Relaxed surfaces of CoNaO2 (R-3m)

Miller indices refer to the conventional cell with roughly a = 2.9 Å, c = 15.5 Å. A slab's termination, or an adsorbate's site, needn't be the most stable one. Unless it was free, the lattice is the bulk crystal's, which may come from another functional.

A (10-14) slab (7 Co, 7 Na and 14 O atoms), relaxed in r2SCAN+U:
28
Lattice="2.8795 0 0 0 6.1561 0 0 0 27.74" pbc="T T F"
Na 1.44 1.702 7.363
O 0 3.549 7.453
Co 1.44 4.76 7.686
O 0 6.059 7.75
O 1.44 4.876 9.532
Na 0 3.024 9.648
Co 0 0.004 9.681
O 1.44 1.27 9.832
O 0 0.063 11.615
Co 1.44 1.346 11.772
Na 1.44 4.416 11.775
O 0 2.628 11.933
O 1.44 1.411 13.707
Co 0 2.694 13.87
Na 0 5.772 13.87
O 1.44 3.976 14.033
O 0 2.759 15.807
Na 1.44 0.972 15.965
Co 1.44 4.042 15.968
O 0 5.325 16.125
O 1.44 4.117 17.908
Na 0 2.364 18.092
Co 0 5.384 18.059
O 1.44 0.511 18.208
O 0 5.484 19.99
Co 1.44 0.628 20.054
O 0 1.839 20.287
Na 1.44 3.686 20.377

A (10-17) slab (14 Co, 14 Na and 28 O atoms), relaxed in r2SCAN+U:
56
Lattice="5.759 0 0 -1.4397 7.791 0 0 0 26.4282" pbc="T T F"
Na 0.001 4.796 7.326
O 1.441 3.394 8.095
O 4.318 3.396 8.096
Co 0 2.146 8.396
Co 2.88 2.168 8.377
O 1.444 0.914 8.479
O 4.315 0.929 8.488
Na 1.471 7.02 9.007
Na 4.287 7.02 9.006
O 0 5.348 9.653
O 2.88 5.342 9.706
Co 1.447 4.075 9.894
Co 4.312 4.075 9.895
O 0.001 2.799 10.124
O 2.878 2.797 10.121
Na 1.441 1.069 10.748
Na 4.318 1.077 10.754
O 1.44 7.207 11.363
O 4.319 7.207 11.362
Co 0 5.937 11.537
Co 2.879 5.931 11.546
O 1.436 4.658 11.737
O 4.323 4.657 11.738
Na 0.001 2.965 12.401
Na 2.879 2.967 12.401
O 1.44 1.284 13.04
O 4.319 1.279 13.029
Co 2.88 0 13.214
Co 5.758 0 13.214
O 0 6.507 13.388
O 2.88 6.512 13.399
Na 1.439 4.826 14.027
Na 4.32 4.824 14.027
O 0.004 3.133 14.691
O 2.876 3.134 14.691
Co 1.44 1.854 14.891
Co 4.319 1.86 14.883
O -0.001 0.584 15.065
O 2.88 0.584 15.066
Na -0.001 6.722 15.681
Na 2.881 6.714 15.674
O 1.439 4.992 16.304
O 4.32 4.994 16.307
Co -0.007 3.716 16.534
Co 2.886 3.716 16.533
O 4.319 2.449 16.722
O 1.44 2.443 16.776
Na -0.032 0.771 17.422
Na 2.912 0.771 17.422
O -0.004 6.877 17.949
O 2.884 6.862 17.94
Co 1.44 5.645 18.033
Co 4.319 5.623 18.051
O -0.001 4.397 18.334
O 2.88 4.395 18.332
Na 1.439 2.995 19.102

A (10-11) slab (12 Co, 12 Na and 24 O atoms), relaxed in r2SCAN+U:
48
Lattice="5.4412 0 0 1.5238 5.5537 0 0 0 29.5933" pbc="T T F"
Na 3.734 3.458 7.224
O 4.805 1.686 8.02
O 5.589 4.418 7.978
Co 5.35 0.032 8.712
Co 6.132 2.789 8.728
O 1.39 1.101 9.33
O 2.21 3.882 9.276
Na 4.208 4.864 9.728
Na 3.408 2.006 9.752
O 4.743 0.182 10.458
O 5.511 2.976 10.461
Co 0.748 1.286 11.121
Co 1.529 4.061 11.109
O 2.207 2.377 11.763
O 2.971 5.16 11.763
Na 3.468 0.54 12.32
Na 4.228 3.32 12.306
O 5.504 1.476 12.918
O 6.274 4.25 12.899
Co 1.521 2.568 13.568
Co 2.284 5.345 13.567
O 2.212 0.887 14.227
O 2.975 3.662 14.225
Na 4.243 1.824 14.801
Na 5.008 4.596 14.792
O 0.834 2.758 15.368
O 1.597 5.533 15.366
Co 1.525 1.074 16.026
Co 2.288 3.851 16.026
O 2.977 2.169 16.694
O 3.747 4.944 16.675
Na 4.259 0.325 17.273
Na 5.023 3.1 17.287
O 0.839 1.259 17.83
O 1.603 4.043 17.83
Co 2.281 2.359 18.484
Co 3.062 5.133 18.473
O 2.984 0.684 19.135
O 3.74 3.443 19.133
Na 5.843 4.414 19.841
Na 5.043 1.555 19.865
O 1.599 2.537 20.318
O 2.42 5.318 20.263
Co 2.377 0.834 20.881
Co 3.119 3.631 20.865
O 3.661 2.002 21.615
O 4.446 4.733 21.574
Na 5.517 2.962 22.369

A (1 0 -1 10) slab (8 Co, 8 Na and 16 O atoms), relaxed in r2SCAN+U:
32
Lattice="2.8795 0 0 0 9.7948 0 0 0 24.8573" pbc="T T F"
Na 0 8.15 7.043
O 0 5.997 7.483
Co 1.44 4.806 7.949
O 0 3.598 8.231
O 1.44 8.096 8.728
Na 1.44 1.943 9.018
Co 0 6.882 9.193
O 1.44 5.664 9.593
O 0 0.454 10.026
Co 1.44 9.035 10.427
Na 0 4.056 10.48
O 0 7.798 10.867
O 1.44 2.555 11.363
Co 0 1.335 11.755
Na 1.44 6.221 11.802
O 1.44 0.104 12.15
O 0 4.672 12.707
Co 1.44 3.441 13.102
Na 0 8.349 13.056
O 0 2.221 13.494
O 1.44 6.773 13.99
Na 1.44 0.719 14.377
Co 0 5.535 14.43
O 1.44 4.321 14.831
O 0 8.906 15.264
Co 1.44 7.688 15.664
Na 0 2.832 15.84
O 0 6.474 16.129
O 1.44 1.178 16.626
Co 0 9.764 16.908
O 1.44 8.573 17.375
Na 1.44 6.42 17.814

A (0001) slab (6 Co, 6 Na and 12 O atoms), relaxed in r2SCAN+U:
24
Lattice="2.8795 0 0 0 4.9874 0 0 0 30.3629" pbc="T T F"
Na 0 0.005 7.662
O 0 1.665 9.028
O 1.44 4.153 9.013
Co 1.44 0.841 10.007
Co 0 3.313 9.989
O 1.44 2.498 10.99
O 0 4.982 10.995
Na 0 1.661 12.592
Na 1.44 4.156 12.59
O 1.44 0.831 14.19
O 0 3.325 14.19
Co 0 0 15.181
Co 1.44 2.494 15.181
O 0 1.663 16.173
O 1.44 4.156 16.173
Na 1.44 0.831 17.772
Na 0 3.326 17.771
O 0 0.005 19.368
O 1.44 2.49 19.373
Co 0 1.674 20.374
Co 1.44 4.147 20.356
O 1.44 0.834 21.35
O 0 3.323 21.335
Na 0 4.982 22.701

A (11-26) slab (9 Co, 9 Na and 18 O atoms), relaxed in r2SCAN+U:
36
Lattice="4.9874 0 0 1.6625 5.9274 0 0 0 25.8511" pbc="T T F"
O 5.122 3.673 7.491
Na 0.953 1.605 7.621
Co 1.66 4.405 8.056
O 3.222 5.423 8.402
O 2.538 2.961 8.697
Na 3.282 0.877 9.071
Co 4.162 3.854 9.124
O 5.81 4.709 9.646
O 4.991 2.268 9.91
Na 0.828 0.197 10.406
Co 1.668 3.117 10.43
O 3.317 3.997 10.905
O 2.497 1.566 11.183
Co 4.156 2.431 11.66
Na 4.978 5.402 11.666
O 5.817 3.294 12.148
O 4.987 0.864 12.445
Co 1.662 1.731 12.926
Na 2.494 4.695 12.926
O 3.325 2.598 13.406
O 2.496 0.168 13.703
Co 4.156 1.031 14.191
Na 4.996 3.988 14.185
O 0.828 1.896 14.668
O 1.67 5.393 14.946
Co 1.657 0.345 15.421
Na 2.497 3.265 15.445
O 3.322 1.194 15.942
O 4.165 4.68 16.205
Co 5.813 5.536 16.727
Na 5.03 2.584 16.78
O 0.787 0.501 17.154
O 1.765 3.966 17.449
Co 3.328 4.984 17.795
Na 2.372 1.857 18.23
O 4.853 5.716 18.36

A (11-20) slab (8 Co, 8 Na and 16 O atoms), relaxed in r2SCAN+U:
32
Lattice="4.9874 0 0 1.6625 5.181 0 0 0 24.8982" pbc="T T F"
Na 3.325 2.59 7.107
O 1.569 0.955 7.445
O 5.081 4.226 7.445
Co 0 0 7.605
Co 2.494 0 8.816
O 4.125 1.004 8.849
Na 0.831 2.59 8.771
O 2.525 4.177 8.849
Co 0 0 10.317
O 1.652 0.993 10.3
Na 3.325 2.59 10.257
O 4.998 4.188 10.3
Co 2.494 0 11.722
O 4.155 0.991 11.726
Na 0.831 2.59 11.723
O 2.495 4.19 11.726
Co 0 0 13.176
O 1.661 0.991 13.172
Na 3.325 2.59 13.175
O 4.989 4.19 13.172
Co 2.494 0 14.581
O 4.145 0.993 14.599
Na 0.831 2.59 14.641
O 2.504 4.188 14.599
O 1.631 1.004 16.049
O 5.019 4.177 16.049
Co 0 0 16.082
Na 3.325 2.59 16.127
Co 2.494 0 17.293
O 4.062 0.955 17.453
O 2.588 4.226 17.453
Na 0.831 2.59 17.791

A (11-23) slab (16 Co, 16 Na and 32 O atoms), relaxed in r2SCAN+U:
64
Lattice="6.7963 0 0 0.6963 7.8922 0 0 0 25.9174" pbc="T T F"
Na 6.171 4.44 7.268
O 4.602 0.284 7.872
O 1.428 4.071 7.893
Co 3.084 3.43 8.29
Co 6.841 7.389 8.309
O 4.875 2.896 8.4
O 1.74 6.695 8.401
Na 3.932 6.563 8.477
Na 0.347 2.281 8.657
O 6.309 5.899 9.207
O 2.63 1.988 9.261
Co 4.394 1.306 9.463
Co 1.295 5.189 9.462
O 3.067 4.514 9.747
O 6.14 0.551 9.795
Na 1.606 0.161 10.121
Na 5.326 4.134 10.188
O 0.762 3.704 10.625
O 4.516 7.695 10.591
Co 2.531 3.003 10.912
Co 6.259 6.94 10.898
O 1.231 6.211 11.138
O 4.304 2.291 11.172
Na 3.486 5.866 11.532
Na 6.538 1.915 11.572
O 1.981 1.531 11.997
O 5.715 5.471 12.003
Co 3.75 0.798 12.253
Co 0.696 4.737 12.26
O 5.519 0.06 12.519
O 2.467 4.018 12.542
Na 1.659 7.573 12.937
Na 4.7 3.646 12.98
O 6.94 3.266 13.398
O 3.892 7.2 13.376
Co 1.913 2.528 13.664
Co 5.663 6.482 13.657
O 3.682 1.795 13.921
O 0.644 5.747 13.914
Na 5.921 1.411 14.345
Na 2.872 5.353 14.386
O 1.359 1.035 14.745
O 5.127 5.008 14.779
Co 3.132 0.323 15.006
Co 6.896 4.279 15.019
O 1.843 3.523 15.327
O 5.597 7.515 15.292
Na 1.033 7.085 15.729
Na 4.057 3.165 15.797
O 6.319 2.775 16.123
O 3.292 6.704 16.171
Co 1.269 2.021 16.454
Co 5.064 6.03 16.456
O 3.033 1.338 16.656
O 6.846 5.32 16.71
Na 5.315 1.045 17.26
Na 2.427 4.656 17.44
O 0.788 0.43 17.517
O 4.619 4.523 17.516
Co 6.314 3.83 17.608
Co 3.275 7.788 17.628
O 1.061 3.042 18.045
O 4.931 7.147 18.025
Na 6.984 6.778 18.649
